Relaxed crystal structures

FeSb(P2O7)2 (Pna21), relaxed in r2SCAN+U:
{"group": "Pna2_1", "cell": {"a": 7.88, "b": 15.942, "c": 7.901}, "sites": [["Fe", "4a", 0.0109, 0.1263, -0.0011], ["Sb", "4a", 0.0211, 0.3771, 0.4962], ["P", "4a", 0.0929, 0.8148, 0.1104], ["P", "4a", 0.1004, 0.5681, 0.3751], ["P", "4a", 0.1068, 0.3253, 0.1081], ["P", "4a", 0.1222, 0.0728, 0.3976], ["O", "4a", 0.0124, 0.3163, 0.2815], ["O", "4a", 0.0245, 0.4265, 0.7239], ["O", "4a", 0.0098, 0.4056, 0.0318], ["O", "4a", 0.0239, 0.9983, 0.4554], ["O", "4a", 0.0613, 0.1545, 0.501], ["O", "4a", 0.068, 0.249, 0.0049], ["O", "4a", 0.069, 0.7194, 0.12], ["O", "4a", 0.1031, 0.8549, 0.2794], ["O", "4a", 0.12, 0.0966, 0.214], ["O", "4a", 0.139, 0.4746, 0.4049], ["O", "4a", 0.1917, 0.5643, 0.9594], ["O", "4a", 0.2108, 0.8512, 0.6234], ["O", "4a", 0.2386, 0.1163, 0.862], ["O", "4a", 0.2482, 0.3302, 0.5058]]}

BaFeSi4O10 (P4/ncc), relaxed in r2SCAN+U:
{"group": "P4/ncc", "origin": 2, "cell": {"a": 7.552, "c": 16.181}, "sites": [["Ba", "4b", 0.75, 0.25, 0], ["Fe", "4c", 0.25, 0.25, 0.0925], ["Si", "16g", 0.5175, 0.9334, 0.1544], ["O", "8f", 0.529, 0.471, 0.25], ["O", "16g", 0.7205, 0.9966, 0.1371], ["O", "16g", 0.3867, 0.0237, 0.0902]]}

Ca9FeO10 (C2/m), relaxed in r2SCAN+U:
{"group": "C2/m", "cell": {"a": 5.799, "b": 16.844, "c": 5.798, "beta": 108.92}, "sites": [["Fe", "2a", 0, 0, 0], ["Ca", "2d", 0.5, 0, 0.5], ["Ca", "4g", 0, 0.4006, 0], ["Ca", "4g", 0, 0.1969, 0], ["Ca", "4h", 0, 0.099, 0.5], ["Ca", "4h", 0, 0.2998, 0.5], ["O", "4i", 0.232, 0, 0.7682], ["O", "8j", 0.2516, 0.098, 0.2517], ["O", "8j", 0.2506, 0.1999, 0.7496]]}

Ca9FeO10 (C2/m), relaxed in HSE06:
{"group": "C2/m", "cell": {"a": 5.8, "b": 16.857, "c": 5.799, "beta": 108.87}, "sites": [["Fe", "2a", 0, 0, 0], ["Ca", "2d", 0.5, 0, 0.5], ["Ca", "4g", 0, 0.4006, 0], ["Ca", "4g", 0, 0.1968, 0], ["Ca", "4h", 0, 0.0989, 0.5], ["Ca", "4h", 0, 0.2996, 0.5], ["O", "4i", 0.2305, 0, 0.7696], ["O", "8j", 0.252, 0.0979, 0.2522], ["O", "8j", 0.2505, 0.1998, 0.7496]]}

CaFeSb4O12 (P-1), relaxed in r2SCAN+U:
{"group": "P-1", "cell": {"a": 4.788, "b": 5.244, "c": 9.052, "alpha": 90.39, "beta": 90.9, "gamma": 90.43}, "sites": [["Ca", "1a", 0, 0, 0], ["Fe", "1g", 0, 0.5, 0.5], ["Sb", "2i", 0.4979, 0.4958, 0.8305], ["Sb", "2i", 0.4976, 0.9957, 0.6637], ["O", "2i", 0.2672, 0.6718, 0.6727], ["O", "2i", 0.2718, 0.6836, 0.3197], ["O", "2i", 0.2733, 0.143, 0.499], ["O", "2i", 0.2752, 0.6293, 0.9977], ["O", "2i", 0.2778, 0.1757, 0.815], ["O", "2i", 0.283, 0.1853, 0.184]]}

FeZr2(PO4)3 (R-3c), relaxed in r2SCAN+U:
{"group": "R-3c", "cell": {"a": 8.921, "c": 21.545}, "sites": [["Fe", "6b", 0, 0, 0], ["Zr", "12c", 0, 0, 0.1401], ["P", "18e", 0.291, 0, 0.25], ["O", "36f", 0.1953, 1.0049, 0.192], ["O", "36f", 0.194, 0.1719, 0.0787]]}

CaFeTi2O6 (P42/nmc), relaxed in r2SCAN+U:
{"group": "P4_2/nmc", "origin": 2, "cell": {"a": 7.495, "c": 7.582}, "sites": [["Ca", "4d", 0.25, 0.25, 0.2228], ["Fe", "2a", 0.75, 0.25, 0.75], ["Fe", "2b", 0.75, 0.25, 0.25], ["Ti", "8e", 0, 0, 0], ["O", "8g", 0.25, 0.0561, 0.9637], ["O", "8g", 0.25, 0.5418, 0.5727], ["O", "8f", 0.4431, 0.5569, 0.25]]}

Ca2FeMo3O12 (I41/a), relaxed in r2SCAN+U:
{"group": "I4_1/a", "origin": 1, "cell": {"a": 5.162, "c": 33.254}, "sites": [["Fe", "4b", 0, 0, 0.5], ["Ca", "8e", 0, 0, 0.1671], ["Mo", "4a", 0, 0, 0], ["Mo", "8e", 0, 0, 0.3283], ["O", "16f", 0.1692, 0.2341, 0.0291], ["O", "16f", 0.1368, 0.241, 0.3594], ["O", "16f", 0.1529, 0.2602, 0.6988]]}

Ca2FeMo3O12 (I41/a), relaxed in r2SCAN:
{"group": "I4_1/a", "origin": 1, "cell": {"a": 5.155, "c": 33.167}, "sites": [["Fe", "4b", 0, 0, 0.5], ["Ca", "8e", 0, 0, 0.1672], ["Mo", "4a", 0, 0, 0], ["Mo", "8e", 0, 0, 0.3278], ["O", "16f", 0.1702, 0.234, 0.0292], ["O", "16f", 0.1349, 0.2412, 0.3592], ["O", "16f", 0.152, 0.2623, 0.6993]]}

Ca2FeMo3O12 (C2/c), relaxed in r2SCAN+U:
{"group": "I2/a", "cell": {"a": 5.159, "b": 11.06, "c": 15.535, "beta": 90.23}, "sites": [["Fe", "4e", 0.25, 0.6184, 0], ["Mo", "4e", 0.25, 0.1445, 0], ["Ca", "8f", 0.2546, 0.6269, 0.3355], ["Mo", "8f", 0.2599, 0.1168, 0.337], ["O", "8f", 0.3788, 0.049, 0.0807], ["O", "8f", 0.5161, 0.225, 0.952], ["O", "8f", 0.4152, 0.0278, 0.4195], ["O", "8f", 0.0859, 0.0379, 0.2551], ["O", "8f", 0.4972, 0.2052, 0.2843], ["O", "8f", 0.0286, 0.2111, 0.3875]]}

Ca2FeMo3O12 (C2/c), relaxed in r2SCAN+U:
{"group": "C2/c", "cell": {"a": 7.281, "b": 11.102, "c": 11.534, "beta": 108.29}, "sites": [["Fe", "4e", 0, 0.8763, 0.25], ["Mo", "4e", 0, 0.3748, 0.25], ["Ca", "8f", 0.6668, 0.8746, 0.5851], ["Mo", "8f", 0.6671, 0.3744, 0.5856], ["O", "8f", 0.1898, 0.4584, 0.2214], ["O", "8f", 0.104, 0.2857, 0.3823], ["O", "8f", 0.8511, 0.4629, 0.5568], ["O", "8f", 0.4873, 0.4637, 0.6201], ["O", "8f", 0.7867, 0.2838, 0.7155], ["O", "8f", 0.554, 0.2949, 0.4479]]}
